Relaxed structures from a DFT study of SiI2 adsorbed on Ni/Si-terminated NiSi(111)

They can include metastable forms and reference structures, such as a clean host or a free molecule. Learned potentials proposed many of the starting structures, and made any amorphous part.

A slab (I2Ni42Si49), relaxed in rev-vdW-DF2 with the first 51 atoms held:
93
Lattice="12.2077 0 0 -3.6401 9.4845 0 0 0 25" pbc="T T F"
Si 10.925 0.632 6
Si 5.643 3.794 6
Si 0.36 6.955 6
Ni 10.224 2.833 6.214
Ni 4.942 5.995 6.214
Ni -0.341 9.156 6.214
Si 5.426 0.475 6.349
Si 0.144 3.637 6.349
Si 7.069 6.798 6.349
Si 1.746 1.488 6.425
Si 8.671 4.65 6.425
Si 3.389 7.811 6.425
Ni 3.874 2.291 6.56
Ni -1.409 5.453 6.56
Ni 5.516 8.614 6.56
Si 8.455 1.331 6.774
Si 3.172 4.492 6.774
Si -2.11 7.654 6.774
Ni 6.365 2.25 7.511
Ni 1.083 5.412 7.511
Ni 8.008 8.573 7.511
Ni -0.119 1.743 7.78
Ni 6.806 4.905 7.78
Ni 1.523 8.066 7.78
Si 9.998 2.662 8.517
Si 4.716 5.824 8.517
Si -0.567 8.985 8.517
Ni 2.372 1.702 8.731
Ni 9.297 4.863 8.731
Ni 4.015 8.025 8.731
Si 6.102 0.357 8.942
Si 4.499 2.505 8.866
Si 0.82 3.518 8.942
Si -0.783 5.667 8.866
Si 7.745 6.68 8.942
Si 6.142 8.828 8.866
Ni 8.229 1.16 9.077
Ni 2.947 4.321 9.077
Ni -2.336 7.483 9.077
Si 0.603 0.2 9.291
Si 7.528 3.361 9.291
Si 2.246 6.522 9.291
Ni 10.721 1.119 10.028
Ni 5.438 4.28 10.028
Ni 0.156 7.441 10.028
Ni 4.236 0.612 10.296
Ni -1.046 3.773 10.296
Ni 5.879 6.934 10.296
Si 2.147 1.531 11.033
Si 9.072 4.692 11.033
Si 3.789 7.854 11.033
Ni 6.741 0.55 11.215
Ni 1.425 3.723 11.263
Ni 8.36 6.91 11.305
Si 8.875 1.373 11.439
Si 3.575 4.502 11.394
Si -0.085 5.551 11.415
Si -1.697 7.678 11.389
Si 6.804 8.726 11.431
Si 5.179 2.355 11.477
Ni 0.386 0.003 11.579
Ni 7.312 3.149 11.583
Ni 2.04 6.332 11.581
Si -0.337 2.217 11.786
Si 6.629 5.37 11.843
Si 1.344 8.553 11.781
Ni -0.78 9.454 12.544
Ni 4.507 6.291 12.558
Ni 9.713 3.182 12.65
Ni 3.279 2.56 12.816
Ni -1.964 5.71 12.757
Ni 4.95 8.95 12.847
Si 6.518 0.229 13.606
Si 1.302 3.419 13.645
Ni 0.498 5.668 13.64
Ni 5.598 2.441 13.746
Ni 7.408 8.979 13.692
Si 8.825 7.3 13.797
Si 1.038 0.413 13.884
Si 2.631 6.388 13.941
Ni -0.575 1.964 13.997
Si 7.711 2.873 14.021
Si 4.126 4.341 13.962
Si 6.012 7.24 14.038
Si -0.967 7.53 13.989
Ni 1.177 8.156 13.977
Si 9.479 1.226 14.087
Ni 6.323 4.92 14.063
Si 4.114 0.843 14.345
Si -1.009 4.146 14.256
Si 8.617 5.038 14.364
I 5.721 6.419 16.473
I 9.964 4.73 16.661

A slab (I2Ni42Si49), relaxed in rev-vdW-DF2 with the first 51 atoms held:
93
Lattice="12.2077 0 0 -3.6401 9.4845 0 0 0 25" pbc="T T F"
Si 10.925 0.632 6
Si 5.643 3.794 6
Si 0.36 6.955 6
Ni 10.224 2.833 6.214
Ni 4.942 5.995 6.214
Ni -0.341 9.156 6.214
Si 5.426 0.475 6.349
Si 0.144 3.637 6.349
Si 7.069 6.798 6.349
Si 1.746 1.488 6.425
Si 8.671 4.65 6.425
Si 3.389 7.811 6.425
Ni 3.874 2.291 6.56
Ni -1.409 5.453 6.56
Ni 5.516 8.614 6.56
Si 8.455 1.331 6.774
Si 3.172 4.492 6.774
Si -2.11 7.654 6.774
Ni 6.365 2.25 7.511
Ni 1.083 5.412 7.511
Ni 8.008 8.573 7.511
Ni -0.119 1.743 7.78
Ni 6.806 4.905 7.78
Ni 1.523 8.066 7.78
Si 9.998 2.662 8.517
Si 4.716 5.824 8.517
Si -0.567 8.985 8.517
Ni 2.372 1.702 8.731
Ni 9.297 4.863 8.731
Ni 4.015 8.025 8.731
Si 6.102 0.357 8.942
Si 4.499 2.505 8.866
Si 0.82 3.518 8.942
Si -0.783 5.667 8.866
Si 7.745 6.68 8.942
Si 6.142 8.828 8.866
Ni 8.229 1.16 9.077
Ni 2.947 4.321 9.077
Ni -2.336 7.483 9.077
Si 0.603 0.2 9.291
Si 7.528 3.361 9.291
Si 2.246 6.522 9.291
Ni 10.721 1.119 10.028
Ni 5.438 4.28 10.028
Ni 0.156 7.441 10.028
Ni 4.236 0.612 10.296
Ni -1.046 3.773 10.296
Ni 5.879 6.934 10.296
Si 2.147 1.531 11.033
Si 9.072 4.692 11.033
Si 3.789 7.854 11.033
Ni 1.449 3.72 11.22
Ni 8.36 6.888 11.236
Ni 6.713 0.563 11.258
Si 8.858 1.335 11.416
Si 3.586 4.517 11.415
Si -1.718 7.663 11.396
Si 5.171 2.378 11.47
Si -0.105 5.526 11.47
Si 6.826 8.691 11.508
Ni 0.396 0.031 11.607
Ni 7.304 3.169 11.585
Ni 2.03 6.327 11.57
Si -0.322 2.239 11.785
Si 6.609 5.391 11.796
Si 1.332 8.544 11.777
Ni 9.751 3.131 12.538
Ni -0.808 9.437 12.544
Ni 4.494 6.309 12.553
Ni 3.28 2.614 12.817
Ni -1.994 5.746 12.833
Ni 4.938 8.937 12.874
Si 1.283 3.446 13.638
Si 8.225 6.631 13.641
Si 6.533 0.278 13.668
Ni 5.713 2.515 13.705
Ni 0.452 5.667 13.691
Ni 7.403 8.862 13.752
Si 7.85 3.197 13.94
Si 2.581 6.335 13.938
Si -1.064 7.509 13.949
Ni -0.539 1.877 13.953
Si 4.224 4.386 14.027
Ni 6.435 5.029 13.988
Ni 1.141 8.168 13.952
Si 0.974 0.111 14.082
Si 9.483 1.24 14.051
Si 4.151 0.934 14.236
Si -1.087 4.068 14.229
Si 5.87 7.239 14.239
Si 2.451 0.777 15.884
I 2.093 2.944 17.088
I -0.999 8.467 17.61

A slab (I2Ni42Si49), relaxed in rev-vdW-DF2 with the first 51 atoms held:
93
Lattice="12.2077 0 0 -3.6401 9.4845 0 0 0 25" pbc="T T F"
Si 10.925 0.632 6
Si 5.643 3.794 6
Si 0.36 6.955 6
Ni 10.224 2.833 6.214
Ni 4.942 5.995 6.214
Ni -0.341 9.156 6.214
Si 5.426 0.475 6.349
Si 0.144 3.637 6.349
Si 7.069 6.798 6.349
Si 1.746 1.488 6.425
Si 8.671 4.65 6.425
Si 3.389 7.811 6.425
Ni 3.874 2.291 6.56
Ni -1.409 5.453 6.56
Ni 5.516 8.614 6.56
Si 8.455 1.331 6.774
Si 3.172 4.492 6.774
Si -2.11 7.654 6.774
Ni 6.365 2.25 7.511
Ni 1.083 5.412 7.511
Ni 8.008 8.573 7.511
Ni -0.119 1.743 7.78
Ni 6.806 4.905 7.78
Ni 1.523 8.066 7.78
Si 9.998 2.662 8.517
Si 4.716 5.824 8.517
Si -0.567 8.985 8.517
Ni 2.372 1.702 8.731
Ni 9.297 4.863 8.731
Ni 4.015 8.025 8.731
Si 6.102 0.357 8.942
Si 4.499 2.505 8.866
Si 0.82 3.518 8.942
Si -0.783 5.667 8.866
Si 7.745 6.68 8.942
Si 6.142 8.828 8.866
Ni 8.229 1.16 9.077
Ni 2.947 4.321 9.077
Ni -2.336 7.483 9.077
Si 0.603 0.2 9.291
Si 7.528 3.361 9.291
Si 2.246 6.522 9.291
Ni 10.721 1.119 10.028
Ni 5.438 4.28 10.028
Ni 0.156 7.441 10.028
Ni 4.236 0.612 10.296
Ni -1.046 3.773 10.296
Ni 5.879 6.934 10.296
Si 2.147 1.531 11.033
Si 9.072 4.692 11.033
Si 3.789 7.854 11.033
Ni 1.45 3.716 11.202
Ni 8.366 6.888 11.221
Ni 6.711 0.571 11.274
Si 8.858 1.354 11.412
Si 3.579 4.521 11.406
Si -1.699 7.672 11.402
Si 5.165 2.389 11.452
Si -0.095 5.525 11.464
Si 6.818 8.698 11.464
Ni 0.394 0.021 11.617
Ni 7.304 3.175 11.581
Ni 2.029 6.33 11.58
Si -0.323 2.225 11.837
Si 6.608 5.394 11.789
Si 1.327 8.542 11.785
Ni 9.761 3.145 12.547
Ni 4.499 6.311 12.54
Ni -0.808 9.448 12.582
Ni 3.27 2.638 12.807
Ni -1.994 5.755 12.791
Ni 4.934 8.946 12.861
Si 1.276 3.494 13.599
Si 8.193 6.611 13.607
Si 6.538 0.274 13.676
Ni 5.72 2.52 13.676
Ni 0.477 5.696 13.705
Ni 7.338 8.848 13.684
Si 7.847 3.217 13.932
Si 2.609 6.395 13.937
Si 9.469 1.264 14.031
Si 4.22 4.406 14.026
Ni 6.426 5.036 13.985
Si -0.994 7.448 14.035
Ni 1.154 8.202 13.98
Si -2.677 9.111 13.998
Ni -0.596 2.028 14.101
Si 4.146 0.972 14.192
Si -1.129 4.188 14.243
Si 5.819 7.236 14.258
Si 0.61 1.125 15.72
I 3.147 1.543 16.639
I 11.839 0.162 17.795

A slab (I2Ni42Si49), relaxed in rev-vdW-DF2 with the first 51 atoms held:
93
Lattice="12.2077 0 0 -3.6401 9.4845 0 0 0 25" pbc="T T F"
Si 10.925 0.632 6
Si 5.643 3.794 6
Si 0.36 6.955 6
Ni 10.224 2.833 6.214
Ni 4.942 5.995 6.214
Ni -0.341 9.156 6.214
Si 5.426 0.475 6.349
Si 0.144 3.637 6.349
Si 7.069 6.798 6.349
Si 1.746 1.488 6.425
Si 8.671 4.65 6.425
Si 3.389 7.811 6.425
Ni 3.874 2.291 6.56
Ni -1.409 5.453 6.56
Ni 5.516 8.614 6.56
Si 8.455 1.331 6.774
Si 3.172 4.492 6.774
Si -2.11 7.654 6.774
Ni 6.365 2.25 7.511
Ni 1.083 5.412 7.511
Ni 8.008 8.573 7.511
Ni -0.119 1.743 7.78
Ni 6.806 4.905 7.78
Ni 1.523 8.066 7.78
Si 9.998 2.662 8.517
Si 4.716 5.824 8.517
Si -0.567 8.985 8.517
Ni 2.372 1.702 8.731
Ni 9.297 4.863 8.731
Ni 4.015 8.025 8.731
Si 6.102 0.357 8.942
Si 4.499 2.505 8.866
Si 0.82 3.518 8.942
Si -0.783 5.667 8.866
Si 7.745 6.68 8.942
Si 6.142 8.828 8.866
Ni 8.229 1.16 9.077
Ni 2.947 4.321 9.077
Ni -2.336 7.483 9.077
Si 0.603 0.2 9.291
Si 7.528 3.361 9.291
Si 2.246 6.522 9.291
Ni 10.721 1.119 10.028
Ni 5.438 4.28 10.028
Ni 0.156 7.441 10.028
Ni 4.236 0.612 10.296
Ni -1.046 3.773 10.296
Ni 5.879 6.934 10.296
Si 2.147 1.531 11.033
Si 9.072 4.692 11.033
Si 3.789 7.854 11.033
Ni 6.734 0.558 11.228
Ni 1.428 3.711 11.258
Si 8.863 1.35 11.431
Si 3.58 4.457 11.417
Si -0.064 5.546 11.407
Ni 8.335 6.904 11.402
Si -1.697 7.656 11.398
Si 6.813 8.727 11.437
Si 5.187 2.361 11.484
Ni 7.324 3.185 11.634
Ni 2.056 6.315 11.561
Ni -3.237 9.476 11.558
Si -0.323 2.201 11.767
Si 6.617 5.371 11.779
Si 1.347 8.542 11.782
Ni 4.459 6.265 12.509
Ni 9.742 3.12 12.619
Ni -0.785 9.43 12.563
Ni -1.942 5.715 12.715
Ni 3.286 2.549 12.842
Ni 4.972 8.9 12.863
Si 6.567 0.229 13.621
Si 1.275 3.408 13.644
Ni 0.507 5.659 13.62
Ni 5.717 2.432 13.711
Ni 7.449 8.847 13.669
Si 0.998 0.235 13.879
Ni 6.198 4.842 13.9
Si 2.622 6.396 13.911
Si 6.101 7.074 13.92
Si 9.493 1.184 14.029
Ni -0.538 1.882 13.957
Si 8.844 7.078 14.025
Si -0.962 7.474 13.98
Ni 1.177 8.157 13.982
Si 7.843 3.143 14.08
Si 4.053 4.318 14.085
Si -1.063 4.131 14.193
Si 4.202 0.862 14.278
Si 7.937 5.293 15.277
I -1.508 4.306 16.675
I 7.067 5.709 17.58
